Relaxed structures from a DFT study of N on O's site in amorphous In-Zn oxide (In:Zn = 1:5)

They can include metastable forms and reference structures, such as a clean host or a free molecule. Learned potentials proposed many of the starting structures, and made any amorphous part.

A periodic cell (In12NO77Zn60, charge +1), relaxed in r2SCAN:
150
Lattice="12.1805 0 0 0 12.1805 0 0 0 12.1805" pbc="T T T"
O 4.826 10.56 0.236
O 9.477 1.453 0.319
Zn 1.095 11.992 0.318
Zn 6.627 10.901 0.693
O 0.827 1.781 0.799
Zn 4.978 2.721 0.822
Zn 9.014 9.103 0.857
Zn 7.697 1.164 0.999
O 8.717 7.163 1.036
In 1.204 4.135 1.177
O 1.116 6.259 1.219
O 4.227 0.964 1.293
Zn 3.018 6.643 1.307
Zn 10.686 6.976 1.266
O 11.142 3.914 1.357
O 11.047 9.015 1.392
In 11.001 1.786 1.547
Zn 7.722 4.476 1.521
O 6.765 2.713 1.64
O 3.338 3.585 1.634
O 4.064 8.249 1.572
O 6.116 5.682 1.711
Zn 0.919 9.024 1.657
O 7.26 9.335 1.745
Zn 3.613 10.184 1.691
O 1.73 10.839 1.739
Zn 2.622 1.764 2.072
Zn 7.075 7.351 2.173
O 6.782 12.102 2.405
O 9.538 11.552 2.59
Zn 4.684 4.724 2.762
Zn 4.975 0.224 3.039
Zn 10.802 10.131 3.028
O 10.887 6.432 3.093
Zn 10.52 4.502 3.181
O 8.57 4.166 3.342
O 1.04 4.264 3.295
O 3.373 6.015 3.272
Zn 0.702 6.292 3.257
O 1.591 8.192 3.31
In 7.777 10.539 3.407
Zn 7.1 2.593 3.53
Zn 3.664 7.949 3.535
O 3.919 10.774 3.533
O 10.954 1.834 3.591
O 1.926 1.093 3.718
Zn 1.898 11.21 3.683
O 9.338 9.191 4.024
Zn 9.548 0.578 4.081
O 7.497 6.996 4.088
O 5.802 3.947 4.191
Zn 9.516 7.254 4.23
O 0.081 10.326 4.321
In 0.553 2.662 4.483
Zn 7.313 5.161 4.608
O 8.034 1.657 4.943
Zn 2.587 5.131 4.874
O 4.953 0.72 4.97
O 11.087 4.071 5.173
O 4.533 8.349 5.187
In 0.782 8.47 5.238
O 1.024 6.315 5.324
O 6.866 10.103 5.289
Zn 4.79 10.41 5.257
Zn 6.475 8.048 5.389
O 2.715 3.18 5.601
O 9.953 11.684 5.644
In 2.972 1.009 5.683
In 9.387 3.074 5.725
Zn 4.713 3.654 5.742
Zn 9.307 9.752 5.83
O 2.069 11.264 5.796
In 12.119 11.69 5.949
N 10.275 7.104 6.07
Zn 6.433 1.044 6.184
O 0.465 1.484 6.175
O 4.013 5.429 6.309
O 11.018 8.427 6.324
O 8.151 4.635 6.431
In 11.739 5.524 6.601
Zn 3.686 7.353 6.664
O 1.98 8.428 6.961
O 5.673 2.645 7.128
O 7.081 7.516 7.126
Zn 2.801 10.226 7.303
O 4.706 10.523 7.273
Zn 6.781 10.351 7.369
O 9.972 2.145 7.514
In 9.343 0.047 7.616
Zn 2.374 3.284 7.6
In 8.805 6.439 7.556
O 7.238 0.117 7.701
O 8.91 9.976 7.743
O 2.959 1.275 7.78
Zn 11.927 2.282 7.812
O 0.626 4.071 7.813
Zn 7.161 3.656 7.875
O 11.407 11.308 7.872
Zn 10.787 9.482 8.062
Zn 4.701 5.11 8.172
O 10.662 5.678 8.487
O 4.328 7.015 8.499
Zn 4.611 1.868 8.663
Zn 1.076 8.436 8.754
O 1.744 10.395 8.934
O 3.693 3.672 8.994
O 6.56 5.215 8.97
In 6.285 7.475 9.092
Zn 2.106 0.206 9.158
O 6.574 9.607 9.242
Zn 4.837 10.535 9.331
O 0.514 1.36 9.37
O 7.655 2.558 9.473
Zn 9.597 2.397 9.643
Zn 0.185 4.833 9.599
O 8.588 7.389 9.628
O 11.481 8.711 9.614
O 9.603 0.402 9.676
O 1.309 6.674 9.673
Zn 8.431 9.456 9.732
Zn 11.573 11.976 9.695
O 5.054 0.348 9.843
Zn 7.055 0.642 9.767
Zn 10.559 7.028 9.89
Zn 3.194 7.215 10.034
O 3.876 9.066 10.344
O 11.018 3.416 10.415
Zn 6.931 3.984 10.573
Zn 3.322 4.256 10.817
Zn 2.258 10.016 10.836
Zn 0.462 2.362 10.99
O 2.45 11.988 11.086
O 1.429 4.047 11.214
O 6.225 7.306 11.257
O 9.374 9.899 11.328
Zn 8.125 6.671 11.448
O 5.207 3.842 11.461
Zn 11.422 9.586 11.498
Zn 9.461 11.901 11.55
O 3.512 6.116 11.633
O 11.038 6.319 11.625
Zn 0.803 6.894 11.558
O 11.62 11.55 11.57
O 7.382 12.146 11.615
Zn 4.286 0.118 11.665
O 8.283 4.715 11.824
Zn 10.243 4.454 11.857
O 1.096 8.842 11.875
Zn 4.964 8.645 11.955
Zn 5.378 5.74 12.095

A periodic cell (In12NO77Zn60, charge +1), relaxed in HSE06:
150
Lattice="12.1805 0 0 0 12.1805 0 0 0 12.1805" pbc="T T T"
O 4.823 10.552 0.251
Zn 1.092 11.987 0.318
O 9.487 1.422 0.351
Zn 6.616 10.905 0.713
O 0.821 1.779 0.792
Zn 4.979 2.724 0.839
Zn 9.019 9.106 0.855
Zn 7.704 1.147 1.024
O 8.726 7.169 1.02
In 1.198 4.145 1.173
O 1.113 6.257 1.215
O 4.223 0.968 1.292
O 11.142 3.922 1.335
Zn 3.009 6.643 1.303
Zn 10.688 6.982 1.268
O 11.048 9.019 1.403
In 11.013 1.816 1.533
Zn 7.708 4.467 1.517
O 3.328 3.595 1.63
O 4.048 8.25 1.584
O 6.766 2.701 1.654
O 6.112 5.688 1.706
Zn 0.916 9.033 1.657
O 7.27 9.332 1.749
Zn 3.626 10.189 1.723
O 1.736 10.838 1.749
Zn 2.619 1.774 2.063
Zn 7.103 7.342 2.176
O 6.779 12.082 2.421
O 9.514 11.533 2.627
Zn 4.688 4.741 2.771
Zn 10.794 10.126 3.049
Zn 4.983 0.25 3.055
O 10.89 6.42 3.091
Zn 10.528 4.491 3.18
O 0.997 4.243 3.277
O 8.574 4.176 3.332
O 3.343 5.993 3.276
Zn 0.704 6.281 3.256
O 1.58 8.192 3.321
In 7.775 10.522 3.408
Zn 7.103 2.625 3.548
Zn 3.642 7.916 3.538
O 10.962 1.841 3.564
O 3.931 10.801 3.563
O 1.925 1.103 3.715
Zn 1.895 11.225 3.687
O 9.334 9.183 4.037
Zn 9.562 0.593 4.084
O 7.515 6.991 4.089
O 5.808 3.98 4.201
Zn 9.533 7.251 4.236
O 0.08 10.32 4.347
In 0.547 2.649 4.472
Zn 7.339 5.16 4.618
O 4.953 0.882 4.936
Zn 2.578 5.125 4.897
O 8.057 1.684 4.95
O 11.079 4.057 5.186
O 4.544 8.299 5.179
In 0.775 8.458 5.236
O 1.013 6.31 5.327
O 6.858 10.088 5.277
Zn 4.787 10.325 5.251
Zn 6.496 8.031 5.394
O 2.7 3.177 5.592
In 2.981 1.018 5.667
Zn 4.71 3.63 5.732
O 9.962 11.697 5.653
In 9.393 3.076 5.758
Zn 9.33 9.77 5.827
O 2.065 11.296 5.791
In 12.123 11.696 5.954
N 10.301 7.115 6.081
Zn 6.435 1.072 6.182
O 0.436 1.488 6.157
O 3.994 5.402 6.331
O 11.028 8.408 6.324
O 8.176 4.639 6.452
In 11.735 5.513 6.59
Zn 3.682 7.333 6.672
O 1.978 8.432 6.941
O 5.675 2.663 7.146
O 7.096 7.48 7.128
O 4.698 10.519 7.249
Zn 2.787 10.236 7.281
Zn 6.781 10.367 7.359
O 9.972 2.135 7.522
In 8.833 6.452 7.545
In 9.343 0.045 7.615
Zn 2.377 3.29 7.591
O 7.246 0.12 7.682
O 8.917 9.98 7.737
O 2.955 1.273 7.761
Zn 11.932 2.282 7.805
O 0.624 4.074 7.804
Zn 7.159 3.674 7.89
O 11.412 11.313 7.864
Zn 10.791 9.495 8.055
Zn 4.69 5.1 8.187
O 10.672 5.686 8.472
O 4.34 7.014 8.502
Zn 4.597 1.866 8.658
Zn 1.083 8.438 8.746
O 1.757 10.397 8.924
O 3.674 3.666 9.007
O 6.542 5.209 8.99
In 6.295 7.455 9.082
Zn 2.102 0.21 9.155
O 6.572 9.583 9.212
Zn 4.842 10.518 9.314
O 0.514 1.364 9.369
O 7.653 2.555 9.479
Zn 9.594 2.389 9.632
Zn 0.189 4.836 9.587
O 8.593 7.377 9.615
O 11.485 8.714 9.597
O 9.598 0.394 9.669
O 1.32 6.685 9.673
Zn 8.424 9.441 9.723
Zn 11.565 11.991 9.691
O 5.051 0.338 9.836
Zn 7.048 0.646 9.78
Zn 10.565 7.035 9.879
Zn 3.209 7.213 10.036
O 3.872 9.069 10.345
O 11.012 3.417 10.404
Zn 6.928 3.973 10.581
Zn 3.322 4.253 10.834
Zn 2.257 10.021 10.828
Zn 0.458 2.375 10.984
O 2.445 11.987 11.085
O 1.424 4.053 11.224
O 6.222 7.309 11.245
O 9.369 9.891 11.32
Zn 8.117 6.666 11.443
O 5.207 3.839 11.473
Zn 11.419 9.588 11.491
Zn 9.456 11.895 11.544
O 3.516 6.119 11.637
O 11.04 6.329 11.615
Zn 0.8 6.905 11.554
O 11.623 11.543 11.56
O 7.38 12.143 11.627
Zn 4.278 0.1 11.667
Zn 10.245 4.469 11.838
O 8.281 4.714 11.824
O 1.093 8.849 11.874
Zn 4.948 8.64 11.958
Zn 5.381 5.741 12.088

A periodic cell (In12NO77Zn60, net moment 1 μB), relaxed in r2SCAN:
150
Lattice="12.1805 0 0 0 12.1805 0 0 0 12.1805" pbc="T T T"
O 4.829 10.538 0.238
O 9.443 1.443 0.347
Zn 1.142 12.006 0.281
O 0.861 1.799 0.77
Zn 4.989 2.727 0.772
Zn 6.601 10.893 0.794
Zn 8.999 9.13 0.881
Zn 7.684 1.14 1.073
O 8.703 7.189 1.051
In 1.205 4.163 1.19
O 1.094 6.283 1.224
O 4.247 0.971 1.263
O 11.147 3.915 1.336
Zn 2.989 6.665 1.299
Zn 10.681 6.989 1.259
O 11.059 9.012 1.373
In 11.026 1.785 1.487
Zn 7.715 4.47 1.531
O 6.749 2.717 1.638
O 3.343 3.597 1.591
O 4.102 8.225 1.584
O 6.105 5.678 1.707
Zn 0.939 9.051 1.673
Zn 3.656 10.162 1.724
O 1.801 10.841 1.666
O 7.269 9.343 1.822
Zn 2.646 1.781 2.042
Zn 7.035 7.363 2.165
O 6.771 12.098 2.486
O 9.492 11.509 2.579
Zn 4.669 4.709 2.749
Zn 10.805 10.134 3.01
Zn 4.96 0.27 3.075
O 10.867 6.415 3.076
Zn 10.526 4.478 3.174
O 8.566 4.151 3.344
O 1.015 4.258 3.299
O 3.342 5.975 3.271
Zn 0.675 6.307 3.28
O 1.624 8.184 3.311
O 10.954 1.82 3.526
Zn 7.076 2.561 3.534
Zn 3.682 7.886 3.535
In 7.804 10.528 3.509
O 3.925 10.811 3.552
Zn 1.892 11.263 3.612
O 1.95 1.107 3.679
Zn 9.606 0.545 4.074
O 7.444 6.98 4.066
O 9.39 9.169 4.089
O 0.159 10.428 4.119
O 5.779 3.924 4.165
Zn 9.471 7.223 4.205
In 0.54 2.617 4.471
Zn 7.28 5.143 4.597
O 4.878 0.924 4.941
O 8.028 1.61 4.921
Zn 2.548 5.118 4.896
O 11.091 4.002 5.154
O 4.54 8.291 5.178
O 0.983 6.339 5.332
In 0.908 8.544 5.252
O 6.78 10.098 5.291
Zn 4.735 10.324 5.263
Zn 6.499 8.044 5.394
O 2.641 3.168 5.604
O 9.958 11.657 5.637
In 2.878 0.965 5.706
In 9.361 3.051 5.685
Zn 4.664 3.53 5.678
O 2.086 11.162 5.804
Zn 9.646 9.593 5.926
N 9.966 6.731 6.013
In 12.109 11.487 5.984
O 0.479 1.349 6.113
Zn 6.379 1.002 6.166
O 4.042 5.351 6.296
O 8.043 4.519 6.399
O 11.559 9.246 6.471
In 11.671 5.519 6.574
Zn 3.745 7.262 6.669
O 2.122 8.345 6.984
O 5.611 2.603 7.14
O 7.047 7.573 7.16
Zn 2.84 10.172 7.343
Zn 6.86 10.311 7.33
O 4.726 10.529 7.265
O 9.957 2.179 7.514
In 9.32 0.078 7.582
Zn 2.362 3.313 7.608
In 8.64 6.281 7.643
O 7.225 0.104 7.66
Zn 11.945 2.192 7.73
O 2.913 1.263 7.795
O 0.58 4.04 7.772
O 9.015 9.985 7.778
Zn 7.14 3.531 7.855
O 11.379 11.643 7.985
Zn 4.797 5.049 8.136
Zn 10.967 9.778 8.264
O 10.665 5.692 8.517
O 4.366 6.924 8.527
Zn 4.571 1.834 8.675
Zn 1.049 8.374 8.668
O 6.707 5.231 8.891
O 1.676 10.36 8.896
O 3.7 3.679 8.988
Zn 2.008 0.164 9.122
In 6.262 7.548 9.118
O 6.618 9.656 9.24
Zn 4.884 10.578 9.302
O 0.526 1.435 9.397
O 7.629 2.557 9.489
Zn 0.116 4.835 9.544
Zn 9.578 2.432 9.617
O 8.565 7.39 9.648
O 9.437 0.432 9.714
O 1.298 6.659 9.653
O 11.515 8.726 9.69
Zn 8.498 9.46 9.692
Zn 11.448 0.009 9.833
O 5.095 0.353 9.847
Zn 7.105 0.622 9.805
Zn 10.538 7.076 9.864
Zn 3.174 7.208 9.998
O 3.897 9.067 10.28
O 10.993 3.421 10.429
Zn 6.953 4.025 10.555
Zn 3.313 4.298 10.795
Zn 2.248 9.983 10.782
Zn 0.492 2.441 10.992
O 2.467 11.956 11.031
O 1.424 4.119 11.223
O 6.218 7.316 11.263
O 9.369 9.907 11.344
O 5.216 3.876 11.425
Zn 8.129 6.696 11.464
Zn 0.78 6.902 11.539
Zn 11.44 9.614 11.538
O 3.508 6.15 11.628
O 11.015 6.346 11.613
O 11.598 11.593 11.638
Zn 9.378 11.886 11.6
Zn 4.294 0.09 11.651
O 7.326 12.135 11.692
O 8.278 4.735 11.836
Zn 10.239 4.489 11.856
Zn 4.935 8.646 11.927
O 1.131 8.835 11.889
Zn 5.366 5.754 12.102

A periodic cell (In12NO77Zn60, net moment 1 μB), relaxed in HSE06:
150
Lattice="12.1805 0 0 0 12.1805 0 0 0 12.1805" pbc="T T T"
O 4.83 10.533 0.243
Zn 1.132 12.003 0.278
O 9.458 1.419 0.377
O 0.854 1.796 0.769
Zn 4.992 2.73 0.798
Zn 6.593 10.898 0.805
Zn 9.001 9.128 0.872
O 8.706 7.19 1.034
Zn 7.695 1.125 1.093
In 1.204 4.17 1.194
O 1.096 6.279 1.224
O 4.242 0.973 1.263
O 11.152 3.919 1.326
Zn 2.985 6.664 1.301
Zn 10.68 6.995 1.256
O 11.052 9.016 1.38
In 11.037 1.808 1.482
Zn 7.701 4.466 1.524
O 3.338 3.606 1.599
O 4.086 8.227 1.588
O 6.756 2.707 1.651
O 6.1 5.682 1.703
Zn 0.926 9.06 1.672
Zn 3.651 10.164 1.725
O 1.795 10.841 1.668
O 7.277 9.341 1.819
Zn 2.642 1.788 2.034
Zn 7.056 7.356 2.167
O 6.766 12.08 2.497
O 9.47 11.5 2.61
Zn 4.672 4.729 2.764
Zn 10.796 10.136 3.022
Zn 4.957 0.262 3.08
O 10.87 6.404 3.067
Zn 10.531 4.47 3.178
O 0.994 4.239 3.295
O 8.566 4.167 3.335
O 3.325 5.973 3.281
Zn 0.675 6.303 3.277
O 1.607 8.188 3.323
O 10.968 1.818 3.507
Zn 7.094 2.603 3.547
Zn 3.664 7.883 3.54
In 7.799 10.511 3.502
O 3.922 10.804 3.556
Zn 1.89 11.268 3.612
O 1.958 1.113 3.681
Zn 9.613 0.558 4.077
O 7.453 6.98 4.066
O 9.385 9.168 4.099
O 0.156 10.434 4.127
O 5.785 3.948 4.182
Zn 9.482 7.228 4.194
In 0.538 2.6 4.459
Zn 7.305 5.148 4.609
O 4.878 0.928 4.945
O 8.048 1.639 4.928
Zn 2.535 5.114 4.908
O 11.085 3.978 5.162
O 4.552 8.277 5.174
O 0.967 6.336 5.334
In 0.889 8.538 5.251
O 6.79 10.092 5.284
Zn 4.746 10.304 5.258
Zn 6.513 8.042 5.399
O 2.647 3.16 5.598
O 9.97 11.68 5.649
In 2.886 0.971 5.698
In 9.367 3.051 5.723
Zn 4.665 3.539 5.686
O 2.081 11.188 5.801
Zn 9.656 9.636 5.918
N 9.983 6.705 6.002
In 12.115 11.495 5.983
O 0.471 1.353 6.1
Zn 6.387 1.022 6.163
O 4.01 5.343 6.318
O 8.063 4.52 6.422
O 11.561 9.255 6.459
In 11.676 5.494 6.561
Zn 3.746 7.266 6.67
O 2.112 8.348 6.961
O 5.612 2.61 7.144
O 7.06 7.528 7.156
Zn 2.827 10.175 7.32
Zn 6.853 10.335 7.328
O 4.719 10.523 7.26
O 9.963 2.171 7.524
O 7.241 0.111 7.65
In 9.327 0.075 7.591
Zn 2.369 3.312 7.6
In 8.67 6.29 7.628
Zn 11.955 2.183 7.726
O 2.91 1.26 7.783
O 0.582 4.038 7.765
O 9.02 9.996 7.78
Zn 7.126 3.549 7.871
O 11.386 11.65 7.977
Zn 4.768 5.055 8.157
Zn 10.97 9.786 8.246
O 10.678 5.706 8.495
O 4.373 6.939 8.526
Zn 4.562 1.828 8.668
Zn 1.053 8.376 8.66
O 6.675 5.221 8.911
O 1.687 10.36 8.888
O 3.687 3.672 9.001
Zn 2.005 0.166 9.122
In 6.275 7.522 9.104
O 6.614 9.624 9.216
Zn 4.888 10.558 9.295
O 0.527 1.438 9.403
O 7.629 2.557 9.494
Zn 0.117 4.841 9.53
Zn 9.578 2.431 9.608
O 8.572 7.371 9.63
O 9.444 0.433 9.713
O 1.306 6.668 9.653
O 11.514 8.731 9.67
Zn 8.491 9.444 9.68
Zn 11.446 0.019 9.829
O 5.095 0.344 9.845
Zn 7.1 0.631 9.822
Zn 10.547 7.08 9.855
Zn 3.186 7.208 10.002
O 3.888 9.069 10.288
O 10.991 3.43 10.419
Zn 6.946 4.014 10.563
Zn 3.314 4.29 10.815
Zn 2.242 9.987 10.777
Zn 0.489 2.456 10.991
O 2.46 11.955 11.032
O 1.425 4.12 11.242
O 6.216 7.313 11.247
O 9.362 9.899 11.333
O 5.215 3.87 11.442
Zn 8.12 6.686 11.455
Zn 0.78 6.907 11.538
Zn 11.434 9.612 11.528
O 3.509 6.151 11.632
O 11.018 6.352 11.604
O 11.597 11.584 11.625
Zn 9.38 11.883 11.595
Zn 4.285 0.077 11.652
O 7.334 12.134 11.703
Zn 10.244 4.498 11.846
O 8.278 4.731 11.834
Zn 4.924 8.64 11.928
O 1.122 8.838 11.888
Zn 5.365 5.755 12.096

A periodic cell (In12NO77Zn60, charge -1), relaxed in r2SCAN:
150
Lattice="12.1805 0 0 0 12.1805 0 0 0 12.1805" pbc="T T T"
O 4.862 10.51 0.266
Zn 1.163 11.979 0.26
O 9.431 1.386 0.353
O 0.891 1.778 0.743
Zn 4.992 2.705 0.751
Zn 9.022 9.127 0.937
Zn 6.622 10.851 0.885
Zn 7.68 1.096 1.098
O 8.703 7.175 1.053
In 1.207 4.153 1.175
O 1.082 6.27 1.203
O 4.269 0.945 1.263
O 11.156 3.894 1.288
Zn 2.968 6.662 1.285
Zn 10.681 6.955 1.258
In 11.052 1.765 1.423
O 11.066 8.974 1.4
Zn 7.712 4.454 1.513
O 6.749 2.694 1.615
O 3.341 3.574 1.566
O 4.108 8.197 1.576
O 6.099 5.658 1.697
Zn 0.927 9.047 1.685
Zn 3.658 10.132 1.726
O 1.813 10.826 1.659
O 7.307 9.321 1.907
Zn 2.663 1.757 2.033
Zn 7.04 7.34 2.171
O 9.532 11.438 2.588
O 6.817 12.066 2.551
Zn 4.662 4.686 2.734
Zn 4.99 0.239 3.085
O 10.86 6.345 3.065
Zn 10.796 10.037 3.11
Zn 10.526 4.398 3.155
O 8.554 4.134 3.307
O 0.998 4.24 3.278
O 3.333 5.941 3.268
Zn 0.665 6.283 3.281
O 1.64 8.146 3.296
O 10.951 1.877 3.459
Zn 7.079 2.544 3.514
Zn 3.696 7.846 3.523
O 3.93 10.794 3.547
In 7.897 10.485 3.62
Zn 1.907 11.255 3.608
O 1.946 1.099 3.664
Zn 9.634 0.565 4.012
O 5.766 3.891 4.144
O 7.421 6.932 4.062
O 0.206 10.371 4.112
Zn 9.461 7.093 4.225
O 9.434 9.109 4.226
In 0.536 2.615 4.466
Zn 7.278 5.097 4.594
O 4.868 0.915 4.939
O 8.019 1.6 4.902
Zn 2.551 5.123 4.925
O 11.075 3.982 5.165
O 4.544 8.27 5.16
O 0.973 6.324 5.328
In 0.972 8.53 5.256
O 6.745 10.077 5.31
Zn 4.722 10.305 5.27
Zn 6.506 8.027 5.375
O 2.648 3.166 5.599
O 10.026 11.793 5.598
In 2.866 0.957 5.706
In 9.365 3.001 5.709
Zn 4.67 3.495 5.67
O 2.104 11.154 5.795
In 12.092 11.465 5.961
O 0.511 1.338 6.097
N 9.963 6.89 6.106
Zn 6.382 0.966 6.151
Zn 9.823 8.875 6.179
O 4.076 5.332 6.292
O 7.998 4.44 6.383
In 11.584 5.568 6.551
O 11.762 9.337 6.576
Zn 3.808 7.246 6.678
O 2.188 8.311 6.984
O 5.598 2.559 7.138
O 7.021 7.555 7.15
Zn 2.83 10.165 7.346
Zn 6.911 10.256 7.314
O 4.719 10.504 7.271
In 9.327 0.013 7.524
O 9.954 2.158 7.542
O 7.236 0.06 7.633
Zn 2.349 3.303 7.605
In 8.616 6.22 7.584
Zn 11.948 2.168 7.711
O 0.568 4.032 7.736
O 2.909 1.246 7.799
O 9.093 9.932 7.786
Zn 7.13 3.472 7.859
O 11.398 11.725 7.996
Zn 4.812 5.022 8.135
Zn 11.053 9.883 8.335
O 10.633 5.6 8.545
O 4.392 6.894 8.545
Zn 1.028 8.345 8.61
Zn 4.568 1.802 8.676
O 6.72 5.197 8.875
O 1.655 10.338 8.894
O 3.698 3.659 8.98
Zn 1.995 0.138 9.116
In 6.289 7.531 9.123
O 6.65 9.643 9.229
Zn 4.909 10.558 9.279
O 0.544 1.433 9.397
O 7.614 2.522 9.502
Zn 0.095 4.796 9.508
Zn 9.566 2.396 9.592
O 1.298 6.655 9.631
O 8.551 7.366 9.641
O 9.385 0.379 9.705
O 11.507 8.699 9.693
Zn 8.546 9.432 9.675
O 5.122 0.329 9.845
Zn 7.135 0.571 9.812
Zn 10.523 7.051 9.811
Zn 11.411 0.061 9.857
Zn 3.167 7.206 9.981
O 3.907 9.061 10.275
O 10.982 3.361 10.436
Zn 6.957 4.012 10.548
Zn 3.31 4.299 10.778
Zn 2.241 9.954 10.767
Zn 0.513 2.439 10.983
O 2.497 11.927 11.02
O 1.419 4.126 11.203
O 6.224 7.302 11.267
O 5.213 3.867 11.412
O 9.372 9.867 11.368
Zn 8.146 6.697 11.463
Zn 0.758 6.894 11.511
Zn 11.435 9.59 11.548
O 3.505 6.144 11.617
O 10.997 6.344 11.591
O 11.607 11.579 11.634
Zn 9.348 11.837 11.605
Zn 4.332 0.046 11.651
O 7.304 12.085 11.73
Zn 10.239 4.485 11.821
O 8.277 4.726 11.823
Zn 4.944 8.633 11.918
O 1.129 8.823 11.893
Zn 5.361 5.744 12.095

A periodic cell (In12NO77Zn60, charge -1), relaxed in HSE06:
150
Lattice="12.1805 0 0 0 12.1805 0 0 0 12.1805" pbc="T T T"
O 4.864 10.504 0.27
Zn 1.151 11.976 0.259
O 9.449 1.365 0.381
O 0.876 1.772 0.745
Zn 4.993 2.706 0.783
Zn 9.024 9.12 0.92
Zn 6.615 10.858 0.892
O 8.708 7.172 1.034
Zn 7.692 1.084 1.117
In 1.202 4.158 1.181
O 1.083 6.264 1.204
O 4.261 0.944 1.264
O 11.157 3.897 1.279
Zn 2.964 6.661 1.284
Zn 10.681 6.962 1.255
In 11.056 1.788 1.429
O 11.058 8.979 1.404
Zn 7.698 4.45 1.51
O 6.756 2.682 1.632
O 3.334 3.581 1.58
O 4.092 8.199 1.579
O 6.093 5.662 1.695
Zn 0.915 9.055 1.684
Zn 3.654 10.135 1.727
O 1.808 10.826 1.66
O 7.317 9.319 1.898
Zn 2.655 1.762 2.027
Zn 7.066 7.332 2.172
O 9.512 11.44 2.618
O 6.811 12.049 2.56
Zn 4.665 4.705 2.753
Zn 4.987 0.233 3.092
O 10.866 6.337 3.056
Zn 10.789 10.049 3.118
Zn 10.533 4.394 3.16
O 8.557 4.15 3.303
O 0.971 4.219 3.271
O 3.315 5.938 3.278
Zn 0.669 6.276 3.278
O 1.625 8.15 3.306
O 10.958 1.878 3.452
Zn 7.097 2.585 3.531
Zn 3.675 7.843 3.526
In 7.891 10.468 3.607
O 3.928 10.788 3.551
Zn 1.905 11.259 3.61
O 1.949 1.105 3.667
Zn 9.64 0.574 4.026
O 7.438 6.934 4.062
O 0.204 10.374 4.119
O 5.774 3.917 4.164
Zn 9.48 7.102 4.219
O 9.429 9.113 4.223
In 0.533 2.601 4.46
Zn 7.303 5.105 4.608
O 4.867 0.924 4.944
O 8.037 1.63 4.913
Zn 2.544 5.12 4.943
O 11.07 3.968 5.175
O 4.557 8.253 5.152
O 0.966 6.321 5.326
In 0.952 8.522 5.252
O 6.756 10.066 5.301
Zn 4.734 10.283 5.262
Zn 6.519 8.021 5.378
O 2.655 3.159 5.595
O 10.043 11.809 5.613
In 2.87 0.964 5.699
In 9.371 3.006 5.745
Zn 4.672 3.503 5.68
O 2.098 11.18 5.79
In 12.098 11.471 5.961
Zn 6.392 0.989 6.149
O 0.509 1.342 6.088
N 10.001 6.901 6.095
Zn 9.838 8.892 6.163
O 4.048 5.326 6.315
O 8.029 4.457 6.411
In 11.588 5.559 6.533
O 11.774 9.35 6.568
Zn 3.81 7.251 6.678
O 2.18 8.313 6.958
O 5.605 2.568 7.144
O 7.026 7.494 7.142
Zn 2.817 10.167 7.32
Zn 6.903 10.279 7.307
O 4.712 10.498 7.262
In 9.337 0.008 7.529
O 9.959 2.15 7.548
O 7.255 0.062 7.619
Zn 2.35 3.297 7.601
In 8.662 6.248 7.559
Zn 11.954 2.163 7.707
O 0.568 4.033 7.726
O 2.908 1.241 7.788
O 9.1 9.933 7.783
Zn 7.116 3.507 7.876
O 11.404 11.729 7.994
Zn 4.774 5.028 8.16
Zn 11.054 9.887 8.321
O 10.642 5.615 8.521
O 4.393 6.913 8.543
Zn 1.032 8.347 8.599
Zn 4.562 1.795 8.668
O 6.668 5.185 8.908
O 1.667 10.338 8.884
O 3.68 3.649 8.995
Zn 1.989 0.141 9.116
In 6.302 7.494 9.108
O 6.645 9.603 9.197
Zn 4.914 10.534 9.27
O 0.545 1.44 9.403
O 7.613 2.525 9.504
Zn 0.09 4.8 9.489
Zn 9.562 2.396 9.58
O 1.304 6.663 9.63
O 8.556 7.343 9.623
O 9.389 0.381 9.702
O 11.508 8.702 9.676
Zn 8.537 9.412 9.661
O 5.124 0.317 9.841
Zn 7.132 0.583 9.827
Zn 10.531 7.053 9.806
Zn 11.409 0.074 9.852
Zn 3.177 7.207 9.987
O 3.897 9.065 10.285
O 10.979 3.371 10.423
Zn 6.943 3.997 10.56
Zn 3.31 4.286 10.801
Zn 2.234 9.959 10.761
Zn 0.505 2.452 10.986
O 2.488 11.927 11.022
O 1.42 4.123 11.227
O 6.221 7.298 11.252
O 5.207 3.858 11.436
O 9.364 9.86 11.352
Zn 8.135 6.681 11.453
Zn 0.759 6.897 11.51
Zn 11.43 9.588 11.535
O 3.507 6.144 11.62
O 11 6.345 11.583
O 11.605 11.568 11.619
Zn 9.352 11.835 11.598
Zn 4.32 0.032 11.65
O 7.314 12.087 11.739
Zn 10.242 4.489 11.813
O 8.275 4.718 11.823
Zn 4.934 8.627 11.917
O 1.121 8.824 11.891
Zn 5.36 5.744 12.091
